Relaxed structures: amorphous SiO2/HfO2 with an oxide layer of 75% Mg and 25% U

Each slab has the added oxide between SiO2 below and HfO2 above. Learned potentials melted, quenched and relaxed it. DFT then relaxed only its middle, for up to 12 steps.

A slab (Hf24Mg6O108Si24U2), relaxed in r2SCAN:
164
Lattice="10.5 0 0 0 10.5 0 0 0 28" pbc="T T F"
O 6.786 10.088 5.106
O 1.712 0.873 5.234
O 9.535 0.22 5.311
O 4.285 0.281 5.299
O 4.627 8.132 5.365
O 4.343 5.45 5.613
O 7.779 2.079 5.665
O 3.583 2.873 5.658
O 2.183 6.984 5.681
Si 5.308 9.598 5.717
Si 8.001 0.454 5.844
Si 3.167 1.306 5.867
Si 0.483 0.132 6.046
O 9.868 6.897 5.99
Si 3.774 6.914 6.077
O 8.024 4.979 6.257
O 0.832 9.074 6.319
Si 4.42 4.039 6.441
Si 0.841 7.464 6.468
Si 7.532 3.424 6.589
O 5.934 3.531 6.647
Si 8.569 6.41 6.88
O 7.524 7.674 7.121
O 5.565 9.463 7.314
O 7.997 10.326 7.373
O 0.487 0.898 7.493
O 3.092 1.121 7.472
O 3.866 6.94 7.721
O 8.294 2.97 7.94
Si 7.041 9.083 7.875
O 3.903 4.361 7.955
O 1.005 6.893 7.992
Si 1.804 0.98 8.437
O 9.058 6.115 8.39
Si 3.947 5.738 8.828
Si 10.323 6.914 9.107
O 2.127 10.182 9.348
O 5.446 5.954 9.378
O 9.792 8.441 9.432
O 1.29 2.106 9.512
Si 7.791 2.857 9.513
O 6.904 8.875 9.461
O 6.745 1.637 9.731
O 2.913 5.514 10.028
O 4.693 10.43 10.048
O 7.147 4.178 10.177
O 3.123 8.043 10.194
O 9.211 2.646 10.293
Si 3.32 9.655 10.307
O 0.663 6.516 10.457
Si 0.083 1.908 10.575
Si 5.486 1.239 10.75
Si 6.321 5.481 10.661
O 10.276 0.296 10.775
Si 2.279 6.775 10.813
Si 9.769 9.243 10.837
O 7.389 6.706 10.883
O 4.463 2.415 10.989
Si 7.026 8.278 10.968
O 8.324 9.116 11.557
O 5.242 5.389 11.872
O 0.363 8.626 11.866
O 2.964 9.952 11.9
O 0.688 2.332 12.031
O 6.172 0.7 12.127
O 5.863 8.476 12.084
Mg 4.093 3.711 12.311
O 2.592 6.784 12.395
Mg 4.69 7.048 12.924
O 0.195 4.996 12.959
U 1.29 10.287 12.975
Si 0.859 3.521 13.206
O 7.552 4.92 13.168
Mg 0.795 6.935 13.228
O 2.421 3.576 13.491
O 10.088 0.202 13.707
Hf 6.372 10.016 13.67
O 4.988 3.808 14.031
Si 6.252 4.772 14.171
O 2.422 0.706 14.296
O 10.229 3.059 14.336
O 1.053 8.705 14.305
Hf 9.119 4.885 14.414
O 9.663 6.879 14.428
O 7.533 8.309 14.475
O 5.68 6.297 14.569
O 4.903 8.968 14.748
O 7.905 0.258 14.807
O 5.582 0.94 15.035
Mg 9.401 1.498 15.138
U 9.405 8.781 15.246
Mg 3.404 3.781 15.349
O 7.213 4.184 15.391
Hf 3.834 0.168 15.681
O 1.888 4.777 16.112
Hf 6.182 7.626 16.096
O 10.032 10.3 16.312
O 9.661 4.896 16.39
O 3.263 1.977 16.615
Hf 6.852 0.689 16.678
O 8.381 2.094 16.724
O 4.617 4.674 16.763
O 7.589 9.188 16.874
O 2.518 9.742 16.919
Si 0.661 4.458 17.047
O 7.267 6.209 17.059
O 9.818 7.834 17.119
O 5.12 10.213 17.337
O 0.503 2.833 17.445
Hf 6.575 4.179 17.366
O 4.802 7.54 17.543
Mg 1.562 0.982 17.561
O 5.898 2.265 17.623
Hf 9.089 6.072 18.249
O 0.437 5.359 18.383
Hf 3.92 5.747 18.422
Hf 3.705 9.206 18.416
Hf 9.147 9.442 18.418
Hf 9.351 2.201 18.479
Hf 4.072 2.58 18.46
O 10.489 0.526 18.679
O 7.914 0.583 18.799
O 8.205 4.134 18.757
O 2.792 4.099 18.887
O 3.005 0.77 18.973
O 5.393 4.424 19.021
O 2.763 7.515 18.976
O 8.229 7.733 19.055
O 3.969 2.417 20.579
O 9.22 2.413 20.575
O 3.97 5.916 20.577
O 9.219 5.912 20.575
O 3.969 9.414 20.578
O 9.219 9.412 20.576
O 1.441 2.413 20.774
O 6.692 2.412 20.772
O 1.442 5.915 20.772
O 6.69 5.912 20.771
O 1.441 9.415 20.773
O 6.69 9.413 20.771
Hf 2.553 0.664 21.062
Hf 7.804 0.663 21.058
Hf 2.554 4.166 21.062
Hf 7.805 4.163 21.058
Hf 2.555 7.665 21.061
Hf 7.804 7.663 21.058
Hf 5.219 2.413 22.163
Hf 10.467 2.412 22.161
Hf 5.218 5.912 22.161
Hf 10.466 5.912 22.161
Hf 5.218 9.412 22.162
Hf 10.468 9.412 22.162
O 3.92 0.666 22.536
O 9.169 0.665 22.533
O 3.92 4.169 22.537
O 9.17 4.164 22.534
O 3.921 7.666 22.537
O 9.17 7.663 22.533
O 1.112 0.662 22.585
O 6.362 0.662 22.584
O 1.111 4.163 22.584
O 6.362 4.162 22.583
O 1.112 7.663 22.585
O 6.363 7.662 22.581

A slab (Hf24Mg6O108Si24U2), relaxed in r2SCAN:
164
Lattice="10.5 0 0 0 10.5 0 0 0 28" pbc="T T F"
O 10.209 9.089 5.042
O 7.659 10.104 5.032
O 9.969 1.146 5.13
O 5.818 1.536 5.147
O 5.078 9.391 5.107
O 4.571 6.675 5.223
O 2.568 8.235 5.242
O 1.618 2.688 5.393
Si 6.171 0 5.608
O 4.926 4.071 5.594
O 2.42 5.132 5.634
Si 9.177 10.267 5.562
Si 4.148 8.184 5.697
O 7.561 3.459 5.782
Si 1.2 8.951 5.756
O 1.77 10.483 5.768
Si 0.911 1.338 5.899
Si 6.017 2.934 5.986
Si 4.015 5.354 6.011
Si 1.333 4.062 6.227
O 10.188 4.301 6.234
Si 8.727 3.839 6.871
O 0.701 8.116 7.06
O 6.209 0.022 7.238
O 9.097 10.41 7.202
O 4.386 8.223 7.319
O 0.667 1.459 7.498
O 5.759 2.565 7.557
O 4.184 5.686 7.62
O 1.819 3.884 7.749
O 8.077 5.046 7.732
O 8.884 2.545 7.844
Si 9.695 1.157 8.088
Si 5.887 1.155 8.348
Si 4.749 7.035 8.38
O 6.361 6.863 8.589
Si 0.97 7.788 8.595
O 1.171 6.243 8.829
Si 1.425 4.633 9.116
Si 7.394 5.694 9.101
O 4.549 0.833 9.182
O 7.13 1.268 9.35
O 9.699 0.694 9.624
O 1.086 8.919 9.602
O 0.062 4.044 9.744
O 4.066 7.358 9.799
O 2.71 4.345 10.038
O 6.645 4.596 10.064
O 8.485 6.456 10.06
Si 8.306 1.108 10.439
Si 4.086 0.656 10.735
O 3.389 9.655 10.876
O 8.756 2.528 11.036
Mg 1.368 10.32 10.991
O 2.826 1.578 11.094
Si 9.931 3.615 11.205
Si 4.212 8.253 11.162
O 7.848 10.402 11.365
O 5.75 8.67 11.459
O 5.365 0.697 11.7
Si 6.315 4.528 11.712
Si 8.566 6.294 11.717
U 2.77 3.792 11.993
O 4.724 4.865 12.017
O 9.385 4.915 11.955
O 0.62 2.96 12.07
O 1.73 5.634 12.147
Si 6.444 10.028 12.119
O 7.047 5.95 12.254
O 0.153 9.806 12.293
O 3.535 7.519 12.398
O 9.282 7.528 12.416
O 6.689 3.258 12.552
Si 2.321 6.722 13.215
Si 10.282 8.585 13.214
O 6.833 9.92 13.631
O 1.193 7.79 13.684
O 2.6 3.374 13.764
Mg 0.454 2.259 13.916
Mg 5.04 5.927 13.873
O 1.831 0.934 14.283
O 4.548 1.555 14.347
O 3.101 5.92 14.337
Mg 6.173 2.713 14.4
O 9.675 8.91 14.692
O 9.611 1.159 14.839
O 4.145 9.259 14.886
O 5.279 4.325 15.015
Hf 8.033 10.33 15.219
O 5.768 6.837 15.387
U 3.344 0.545 15.469
Mg 3.288 4.194 15.523
O 10.285 6.231 15.527
O 0.378 3.3 15.609
O 6.906 1.439 15.754
Hf 0.519 7.901 16.174
O 7.654 3.924 16.275
Hf 9.599 4.65 16.488
Hf 5.227 8.472 16.457
O 6.974 9.21 16.468
Hf 0.104 1.427 16.602
O 1.512 10.177 16.559
O 2.922 2.432 16.718
Hf 6.04 5.3 16.68
O 2.256 7.247 16.852
O 8.886 0.352 17.057
O 3.997 4.892 17.229
O 7.878 6.225 17.193
O 4.02 10.078 17.343
Hf 7.467 2.225 17.525
O 9.526 2.798 17.735
O 5.055 7.074 17.93
O 10.102 8.281 17.857
O 5.7 3.041 18.043
O 10.413 5.322 18.194
Hf 3.198 6.529 18.426
Hf 3.752 3.133 18.482
O 0.396 0.523 18.592
Hf 2.275 10.154 18.569
Hf 8.871 6.585 18.807
Hf 9.124 10.039 18.896
O 7.913 1.15 19.264
O 2.919 1.409 19.281
O 2.744 4.723 19.322
O 2.612 8.333 19.305
O 8.203 4.782 19.421
O 8.068 8.39 19.38
Mg 9.977 3.69 19.453
O 1.103 3.083 20.956
O 6.354 3.086 20.96
O 1.108 6.586 20.959
O 6.357 6.584 20.96
O 1.106 10.088 20.959
O 6.357 10.087 20.961
O 3.632 3.085 21.158
O 8.882 3.084 21.156
O 3.635 6.583 21.157
O 8.885 6.585 21.154
O 3.635 10.085 21.157
O 8.883 10.085 21.163
Hf 2.521 1.334 21.442
Hf 7.771 1.335 21.446
Hf 2.521 4.835 21.443
Hf 7.77 4.834 21.443
Hf 2.523 8.334 21.443
Hf 7.772 8.334 21.445
Hf 5.106 3.084 22.548
Hf 10.358 3.083 22.544
Hf 5.109 6.583 22.546
Hf 10.357 6.583 22.544
Hf 5.108 10.085 22.546
Hf 10.361 10.083 22.547
O 1.156 1.335 22.916
O 6.404 1.336 22.918
O 1.153 4.834 22.914
O 6.404 4.833 22.917
O 1.155 8.336 22.915
O 6.405 8.333 22.917
O 3.963 1.335 22.969
O 9.215 1.336 22.971
O 3.962 4.835 22.972
O 9.213 4.835 22.967
O 3.964 8.335 22.968
O 9.214 8.332 22.971

A slab (Hf24Mg6O108Si24U2), relaxed in r2SCAN:
164
Lattice="10.5 0 0 0 10.5 0 0 0 29" pbc="T T F"
O 7.376 3.233 5.232
O 6.539 0.26 5.64
Si 7.037 1.801 6.017
O 9.09 5.178 6.132
O 6.461 5.6 6.186
Si 7.638 4.477 6.273
O 8.537 1.467 6.545
O 4.227 7.091 6.646
O 10.352 9.984 6.601
O 6.605 8.215 6.704
O 0.634 2.072 6.825
O 5.668 2.308 6.757
O 10.481 7.232 6.86
Si 6.073 9.755 6.856
Si 5.798 6.813 7.015
O 4.453 9.65 6.993
Si 9.944 0.983 7.131
O 2.06 8.692 7.127
O 3.15 3.108 7.222
O 0.946 4.693 7.234
Si 10.15 5.696 7.257
Si 0.469 8.68 7.377
Si 3.575 8.362 7.463
Si 1.544 3.213 7.563
O 7.687 3.846 7.771
Si 4.573 2.698 7.883
O 6.627 10.364 8.272
O 5.784 6.479 8.622
O 9.738 0.863 8.732
O 4.537 1.378 8.839
O 5.279 3.87 8.797
O 9.519 5.755 8.751
O 0.088 8.867 8.959
O 3.736 7.984 9.052
O 1.504 2.949 9.151
Si 6.876 3.673 9.155
Si 5.978 0.838 9.404
O 7.033 2.091 9.498
Si 4.903 7.158 9.811
Si 10.387 10.284 9.779
O 1.357 0.419 10.136
O 7.548 4.611 10.244
Si 8.915 5.49 10.193
Si 1.77 1.966 10.451
O 8.435 6.916 10.727
O 5.971 7.935 10.747
O 4.113 6.189 10.844
O 5.56 0.632 10.966
O 3.248 2.055 11.104
O 10.014 4.699 11.061
O 9.468 10.062 11.093
O 0.731 2.426 11.61
O 5.501 3.344 11.64
Si 7.194 7.363 11.65
Si 4.725 1.829 11.787
O 1.799 6.159 12.032
Si 10.282 3.567 12.188
Si 3.39 6.317 12.287
O 6.614 5.998 12.509
O 7.789 8.558 12.54
Si 8.926 9.766 12.617
O 8.849 2.965 12.677
Si 5.667 4.568 12.699
O 4.175 5.107 13.102
O 3.851 7.601 13.125
O 7.968 0.517 13.191
Si 0.631 5.981 13.199
O 9.59 6.52 13.223
O 4.746 1.479 13.315
O 0.518 4.331 13.434
O 10.123 9.586 13.689
O 6.261 3.941 14.064
U 7.76 2.24 14.273
O 1.271 6.624 14.515
Si 3.821 8.283 14.611
O 2.613 9.366 14.601
Mg 10.075 7.878 14.656
U 7.813 5.956 14.943
O 5.163 9.126 14.94
Mg 4.443 0.536 14.95
O 8.545 4.139 15.067
O 7.893 7.906 15.214
Mg 4.223 5.268 15.401
O 9.258 1.746 15.483
O 6.427 1.381 15.55
O 6.005 6.176 15.651
O 2.715 1.119 15.805
O 2.634 4.206 15.754
Mg 0.843 5.13 15.789
O 3.508 7.183 15.784
O 9.673 6.25 15.898
Hf 1.345 10.03 15.918
Mg 6.753 9.492 16.068
O 10.364 8.788 16.425
Hf 2.431 2.707 16.94
O 0.48 3.578 17.131
O 5.041 0.081 17.214
O 0.726 0.891 17.437
O 7.729 3.107 17.43
O 7.954 0.526 17.518
O 4.423 2.81 17.48
O 4.331 5.563 17.549
O 7.828 5.838 17.481
Hf 9.493 2.109 17.588
O 0.99 6.252 17.63
Hf 6.171 1.794 17.732
Hf 2.93 7.043 17.747
Hf 9.403 7.202 17.681
O 2.215 9.132 17.7
Mg 6.039 6.808 17.812
O 7.417 8.376 17.876
O 4.518 8.051 18.568
O 2.442 3.47 18.938
Hf 4.285 9.947 18.909
Hf 7.775 4.495 19.027
Hf 0.783 4.679 19.006
Hf 0.83 10.108 19.029
Hf 4.381 4.294 19.093
O 9.819 8.726 19.058
Hf 8.04 9.827 19.075
O 9.591 3.433 19.2
O 6.119 3.201 19.319
O 9.561 5.984 19.439
O 6.12 0.41 19.468
O 2.632 0.491 19.527
O 9.632 0.751 19.471
O 6.111 5.77 19.534
O 2.634 5.977 19.543
O 0.865 4.709 21.162
O 4.359 4.709 21.161
O 7.862 4.714 21.156
O 0.86 9.96 21.159
O 4.368 9.961 21.157
O 7.859 9.962 21.159
O 7.863 1.99 21.343
O 0.861 1.985 21.359
O 4.365 1.985 21.352
O 0.865 7.234 21.354
O 4.362 7.237 21.35
O 7.862 7.237 21.352
Hf 2.612 0.872 21.642
Hf 6.115 0.869 21.641
Hf 9.61 0.872 21.643
Hf 2.613 6.12 21.646
Hf 6.111 6.121 21.642
Hf 9.612 6.123 21.642
Hf 0.862 3.458 22.746
Hf 4.364 3.454 22.744
Hf 7.862 3.456 22.738
Hf 0.863 8.706 22.742
Hf 4.364 8.706 22.742
Hf 7.861 8.707 22.743
O 2.612 4.748 23.12
O 6.111 4.747 23.112
O 9.611 4.75 23.113
O 2.613 9.999 23.111
O 6.112 9.998 23.117
O 9.607 9.999 23.114
O 2.614 2.307 23.169
O 6.117 2.305 23.166
O 9.607 2.308 23.169
O 2.614 7.558 23.17
O 6.111 7.556 23.169
O 9.612 7.558 23.168

A slab (Hf24Mg6O108Si24U2), relaxed in r2SCAN:
164
Lattice="10.5 0 0 0 10.5 0 0 0 29" pbc="T T F"
O 6.931 1.698 5.355
O 6.355 4.455 5.585
O 7.755 9.486 5.579
O 8.863 3.273 5.704
O 6.727 7.056 5.854
O 9.401 7.14 5.942
Si 7.271 3.165 5.999
Si 6.895 0.259 6.157
O 0.881 2.665 6.192
Si 8.002 7.991 6.241
O 5.298 10.439 6.159
O 4.234 6.1 6.269
Si 5.842 5.8 6.4
O 1.516 6.285 6.408
O 3.029 1.208 6.777
Si 10.006 3.238 6.841
O 3.01 3.944 6.799
Si 10.464 6.344 6.948
Si 2.876 5.554 6.993
Si 2.219 2.569 7.111
O 10.113 4.796 7.287
Si 4.367 0.51 7.362
O 7.133 3.147 7.612
O 7.339 0.576 7.715
O 8.03 8.326 7.825
O 6.109 5.636 7.987
O 9.803 2.257 8.16
O 5.075 1.674 8.265
O 4.183 9.731 8.324
O 10.271 7.116 8.372
Si 6.678 1.872 8.482
O 2.779 5.827 8.592
O 1.797 2.549 8.691
Si 8.895 7.682 9.03
O 5.69 7.898 9.233
O 0.491 0.33 9.274
Si 0.406 1.98 9.303
Si 6.284 6.425 9.406
Si 4.409 8.807 9.65
O 7.909 6.662 9.829
O 7.051 1.974 10.053
Si 2.506 6.308 10.106
O 3.255 7.749 10.079
O 9.348 8.752 10.147
Si 10.461 9.943 10.488
O 0.238 2.716 10.678
O 5.705 5.742 10.732
O 0.972 6.709 10.68
O 4.65 9.68 10.963
O 2.844 5.117 11.134
O 1.218 9.27 11.242
O 9.66 0.396 11.45
Mg 1.517 3.726 11.565
Si 6.829 2.13 11.685
Mg 8.137 7.656 11.807
Si 1.057 7.794 11.895
O 6.296 3.615 11.978
O 6.968 9.059 12.097
Si 6.111 5.186 12.241
O 5.827 1.011 12.252
Si 5.623 9.876 12.28
O 8.163 2.048 12.593
O 10.079 7.962 12.709
Si 9.456 1.152 12.847
O 7.416 6.037 12.764
O 2.244 7.381 12.865
Mg 2.971 5.564 13.13
O 4.917 5.359 13.334
O 0.135 2.073 13.404
O 1.874 3.952 13.461
O 4.849 9.488 13.67
O 9.234 10.352 13.834
Si 10.055 8.974 14.094
Mg 3.153 8.507 14.186
Si 1.234 2.795 14.41
O 1.094 9.281 14.484
O 9.574 5.327 14.66
O 2.268 1.586 14.773
U 8.129 6.268 15.079
O 3.482 6.609 15.113
O 9.267 8.079 15.149
O 6.684 4.686 15.41
O 6.522 7.301 15.454
Mg 5.488 9.786 15.582
U 4.853 5.388 15.707
O 0.521 3.271 15.777
O 3.432 9.43 15.944
Hf 1.696 0.111 15.958
O 7.738 2.188 16.072
O 3.457 4.011 16.138
O 10.142 0.684 16.215
O 7.452 10.019 16.242
Si 8.473 0.781 16.395
O 8.216 6.473 17.358
O 4.947 6.731 17.527
O 2.015 1.516 17.551
Hf 0.076 2.674 17.601
O 5.437 4.175 17.625
O 5.378 9.293 17.612
O 5.218 1.652 17.7
O 1.621 9.475 17.699
O 1.936 6.933 17.757
Hf 3.482 8.327 17.838
Hf 7.213 8.34 17.829
O 8.648 1.228 18.015
Hf 7.075 2.858 18.024
Hf 3.574 2.978 17.988
O 9.051 3.894 18.141
O 9.084 8.888 18.066
Mg 0.334 8.104 18.321
O 1.446 3.926 18.367
Hf 5.35 0.302 19.224
Hf 5.315 5.618 19.233
Hf 8.624 5.611 19.161
Hf 1.829 0.303 19.32
Hf 1.945 5.653 19.254
O 3.661 4.441 19.39
O 3.58 9.668 19.359
O 7.095 9.693 19.413
O 7.005 4.446 19.478
Hf 9.066 10.391 19.466
O 0.127 1.592 19.582
O 10.497 6.51 19.578
O 7.027 7.02 19.587
O 3.517 1.709 19.712
O 6.843 1.791 19.729
O 3.612 6.983 19.721
O 0.301 9.49 19.844
O 1.805 0.559 21.375
O 5.307 0.559 21.374
O 8.803 0.553 21.372
O 1.799 5.808 21.372
O 5.305 5.81 21.37
O 8.808 5.803 21.37
O 1.805 3.084 21.563
O 5.304 3.086 21.561
O 8.805 3.079 21.567
O 1.805 8.334 21.564
O 5.304 8.336 21.561
O 8.806 8.33 21.563
Hf 0.055 1.965 21.855
Hf 3.554 1.968 21.856
Hf 7.053 1.966 21.857
Hf 0.054 7.214 21.857
Hf 3.553 7.22 21.853
Hf 7.054 7.217 21.851
Hf 1.804 4.552 22.954
Hf 5.305 4.553 22.952
Hf 8.805 4.551 22.955
Hf 1.805 9.801 22.956
Hf 5.306 9.802 22.955
Hf 8.805 9.799 22.955
O 0.052 0.591 23.327
O 3.555 0.593 23.326
O 7.055 0.593 23.331
O 0.052 5.841 23.331
O 3.553 5.844 23.323
O 7.054 5.844 23.323
O 0.056 3.4 23.381
O 3.555 3.403 23.381
O 7.052 3.403 23.381
O 0.055 8.65 23.383
O 3.556 8.652 23.383
O 7.054 8.651 23.378

A slab (Hf24Mg6O108Si24U2), relaxed in r2SCAN:
164
Lattice="10.5 0 0 0 10.5 0 0 0 29" pbc="T T F"
O 0.493 5.216 5.458
O 2.573 7.153 5.646
O 10.473 7.84 5.901
O 10.097 2.412 6.061
Si 1.056 6.641 6.083
O 5.292 7.533 6.165
O 3.752 9.564 6.198
O 7.954 8.522 6.311
Si 0.107 3.94 6.45
O 7.368 5.939 6.526
Si 3.743 7.962 6.498
O 5.491 1.182 6.664
Si 6.806 7.455 6.781
O 10.063 10.273 6.788
O 2.925 1.389 6.937
Si 9.496 8.738 6.853
Si 4.159 0.345 7.09
O 8.011 1.134 7.198
Si 9.605 1.288 7.17
O 1.523 3.655 7.154
O 6.892 3.44 7.318
O 9.396 4.462 7.388
Si 6.64 1.864 7.595
Si 7.82 4.749 7.551
O 1.114 6.364 7.675
Si 2.595 2.684 7.827
O 3.906 3.559 8.147
O 3.295 7.754 8.062
O 6.683 7.696 8.393
O 9.544 8.254 8.414
O 5.128 5.672 8.615
O 4.412 10.347 8.626
O 10.08 1.79 8.664
Si 2.109 6.927 8.807
O 7.615 5.301 9.069
O 6.284 1.548 9.161
O 2.072 2.208 9.264
Si 4.027 4.717 9.267
Si 6.416 6.373 9.277
O 2.7 5.608 9.535
O 0.685 10.264 9.613
Si 0.72 1.393 9.746
Si 0.01 8.781 9.679
Si 5.352 0.367 9.828
O 1.315 7.831 9.831
O 6.076 9.535 10.364
O 4.545 4.264 10.707
O 6.286 6.881 10.79
O 4.488 0.895 11.076
O 9.782 8.57 11.1
O 0.433 1.813 11.276
Si 6.031 8.348 11.453
Si 4.361 4.258 12.317
O 9.959 6.237 12.32
Si 10.363 7.838 12.442
O 4.761 8.132 12.409
O 7.303 8.723 12.365
Si 4.34 1.329 12.635
O 3.678 2.808 12.582
O 8.704 2.234 12.721
Si 10.267 2.219 12.711
O 1.367 8.089 12.849
O 5.795 4.515 13.023
Mg 3.082 8.921 13.016
O 0.387 3.738 13.126
O 3.407 5.278 13.138
Mg 7.071 2.991 13.35
O 3.251 0.365 13.389
O 5.736 1.391 13.438
Si 10.091 5.158 13.523
O 9.479 8.466 13.713
Mg 4.91 6.528 13.829
Si 7.857 8.608 13.831
O 0.393 1.197 13.899
O 8.658 4.826 14.164
Mg 2.133 4.293 14.344
O 0.66 5.745 14.597
O 3.428 7.695 14.628
O 7.113 7.457 14.714
O 7.66 9.912 14.8
O 3.105 2.755 15.178
Mg 6.298 0.888 15.319
O 6.628 3.145 15.292
O 1.465 9.503 15.291
U 10.036 0.126 15.515
Hf 2.872 0.833 15.46
Mg 4.783 3.725 15.486
U 1.83 7.372 15.635
Hf 7.412 5.119 15.691
O 5.448 5.631 15.726
O 4.464 10.147 15.687
O 9.071 1.836 15.827
O 2.785 5.623 16.075
O 9.487 9.056 16.375
Hf 7.335 8.546 16.637
O 1.216 0.966 16.818
O 8.19 6.687 16.973
O 6.669 0.041 17.207
O 0.706 7.394 17.307
O 5.583 7.896 17.27
O 4.037 1.247 17.375
O 0.191 4.035 17.435
O 7.828 4.114 17.375
O 3.194 7.864 17.418
O 4.677 3.872 17.49
Hf 4.381 6.105 17.54
Hf 9.271 2.648 17.73
Hf 4.459 9.642 17.731
O 9.492 0.578 18.026
Si 4.094 2.567 18.307
O 8.008 8.81 18.64
Hf 0.941 0.514 18.803
O 2.59 2.714 18.841
O 2.644 5.816 18.794
O 2.592 9.743 18.755
Hf 8.954 7.039 18.852
Hf 1.322 4.272 18.978
Hf 1.811 7.743 19.032
Hf 7.386 0.216 19.102
O 7.76 2.262 19.08
Hf 6.684 4.138 19.067
O 5.31 5.658 19.256
O 0.142 2.39 19.419
O 5.254 2.448 19.434
O 0.246 9.15 19.432
O 5.547 9.737 19.402
O 7.838 5.686 19.523
O 0.19 6.063 19.463
O 9.046 4.096 21.047
O 9.043 7.595 21.047
O 3.794 0.598 21.055
O 9.044 0.595 21.05
O 3.794 4.101 21.057
O 3.793 7.597 21.057
O 6.324 0.594 21.241
O 6.324 4.094 21.242
O 6.321 7.592 21.249
O 1.074 0.594 21.254
O 1.075 4.093 21.251
O 1.074 7.596 21.252
Hf 5.209 2.343 21.532
Hf 10.461 2.344 21.536
Hf 5.207 5.842 21.54
Hf 10.462 5.844 21.532
Hf 5.209 9.344 21.534
Hf 10.46 9.343 21.535
Hf 2.548 0.594 22.642
Hf 7.795 0.592 22.633
Hf 2.546 4.094 22.643
Hf 7.797 4.091 22.631
Hf 2.546 7.594 22.644
Hf 7.798 7.59 22.633
O 3.844 2.347 23.009
O 9.092 2.346 23.007
O 3.844 5.845 23.018
O 9.093 5.841 23.004
O 3.846 9.346 23.013
O 9.093 9.34 23.007
O 1.401 2.344 23.068
O 6.651 2.341 23.055
O 1.401 5.845 23.063
O 6.652 5.84 23.061
O 1.402 9.345 23.067
O 6.652 9.345 23.056

A slab (Hf24Mg6O108Si24U2), relaxed in r2SCAN:
164
Lattice="10.5 0 0 0 10.5 0 0 0 29" pbc="T T F"
O 1.396 0.926 5.47
O 4.021 1.155 5.512
O 2.792 8.955 5.517
O 6.609 2.054 5.665
O 0.823 3.657 5.775
Si 2.76 0.124 5.93
O 9.337 1.757 5.917
O 4.731 3.863 6.04
O 4.261 6.503 5.967
Si 0.438 2.083 6.16
Si 5.057 2.26 6.198
Si 2.963 7.455 6.348
O 1.676 6.366 6.364
O 9.622 5.495 6.577
Si 7.914 2.068 6.67
Si 0.707 5.04 6.714
Si 5.08 5.308 6.765
O 6.716 5.609 6.778
Si 8.201 5.135 7.347
O 8.079 3.522 7.375
O 2.84 0.066 7.549
O 0.707 1.94 7.742
O 5.08 1.998 7.811
O 3.342 8.028 7.825
O 7.493 1.018 7.861
O 5.368 9.921 8.124
O 1.086 4.467 8.226
O 4.499 5.243 8.294
Si 3.788 9.513 8.318
Si 6.01 0.874 8.54
O 8.447 5.785 8.804
Si 0.792 3.009 8.945
O 9.673 8.259 9.372
O 9.874 2.991 9.707
Si 4.912 4.811 9.807
O 6.178 3.781 9.906
Si 8.838 6.931 9.879
O 3.466 9.646 9.916
O 9.697 0.365 10.132
O 5.93 1.112 10.115
O 1.817 2.575 10.096
O 3.698 4.096 10.547
O 7.48 7.578 10.515
Si 10.017 9.329 10.569
O 5.195 6.093 10.711
Si 9.466 1.841 10.763
Si 6.444 2.486 10.847
O 9.821 6.249 11.009
O 1.078 9.184 10.966
O 7.973 2.222 11.154
Si 2.669 9.091 11.223
Si 2.54 3.348 11.316
O 3.174 7.577 11.511
O 9.066 8.987 11.863
Si 4.549 6.845 11.98
Si 7.465 8.006 12.12
O 10.272 1.953 12.152
O 3.062 2.203 12.339
O 5.708 2.495 12.26
O 1.729 4.361 12.259
O 5.723 7.954 12.33
Si 9.646 6.328 12.633
O 2.994 9.927 12.596
O 8.053 6.608 12.794
U 4.451 1.132 13.298
O 4.251 5.982 13.324
O 9.979 4.912 13.357
O 0.039 7.443 13.445
O 7.482 8.962 13.525
Si 0.981 4.383 13.711
Si 10.154 1.812 13.756
O 0.036 0.245 14.111
O 5.427 10.343 14.226
O 0.784 2.873 14.307
Mg 5.744 8.452 14.29
Hf 9.316 8.957 14.293
Mg 1.916 9.889 14.341
O 8.739 2.115 14.49
O 5.292 2.369 14.811
O 1.656 5.363 14.81
O 3.075 1.005 14.882
O 3.714 7.997 15.095
Mg 7.106 3.097 15.218
O 6.163 6.769 15.162
O 8.887 7.108 15.301
U 3.939 6.158 15.515
Mg 0.325 6.702 15.6
O 0.913 8.787 15.723
O 4.339 4.362 15.919
Si 7.558 6.412 15.921
O 8.46 9.708 15.947
Mg 8.814 1.162 16.197
O 7.576 4.803 16.155
Hf 3.953 2.232 16.354
O 7.243 2.082 17.02
O 2.327 2.824 17.241
O 2.544 5.675 17.32
O 3.03 0.247 17.43
O 10.22 5.752 17.356
O 7.477 7.193 17.375
O 4.743 7.13 17.489
O 10.009 0.422 17.559
O 9.915 3.09 17.588
Hf 1.112 9.592 17.58
O 6.283 9.98 17.781
Mg 8.144 3.898 17.858
Hf 1.048 4.259 17.901
Hf 8.258 9.226 17.951
O 4.721 2.262 18.216
O 10.162 8.374 18.244
Hf 4.418 9.253 18.188
O 2.493 8.361 18.394
Hf 6.527 1.379 18.868
Hf 3.171 6.56 19.043
Hf 2.795 1.57 19.114
Hf 9.876 1.726 19.147
Hf 9.641 6.631 19.095
Hf 6.315 6.731 19.114
O 8.227 0.134 19.447
O 8.041 2.619 19.403
O 8.05 5.348 19.372
O 1.242 0.225 19.464
O 1.177 2.844 19.473
O 4.758 5.353 19.534
O 1.147 5.613 19.531
O 4.525 0.212 19.6
O 7.994 7.94 19.557
O 4.79 8.022 19.705
O 2.915 1.294 21.197
O 6.405 1.294 21.198
O 9.905 1.294 21.195
O 2.913 6.543 21.196
O 6.407 6.545 21.196
O 9.909 6.545 21.195
O 2.911 4.013 21.386
O 6.413 4.014 21.388
O 9.909 4.014 21.384
O 2.909 9.264 21.395
O 6.403 9.263 21.396
O 9.905 9.265 21.398
Hf 1.161 5.128 21.673
Hf 4.662 5.131 21.673
Hf 8.161 5.129 21.674
Hf 1.157 10.376 21.679
Hf 4.657 10.381 21.684
Hf 8.154 10.377 21.681
Hf 2.909 2.542 22.779
Hf 6.409 2.543 22.782
Hf 9.907 2.541 22.778
Hf 2.908 7.789 22.784
Hf 6.404 7.788 22.785
Hf 9.906 7.788 22.784
O 1.157 1.242 23.151
O 4.658 1.246 23.16
O 8.155 1.243 23.154
O 1.158 3.684 23.197
O 4.66 3.689 23.199
O 8.162 3.687 23.203
O 1.157 6.489 23.151
O 4.658 6.491 23.154
O 8.158 6.491 23.152
O 1.157 8.932 23.207
O 4.654 8.935 23.213
O 8.153 8.933 23.209
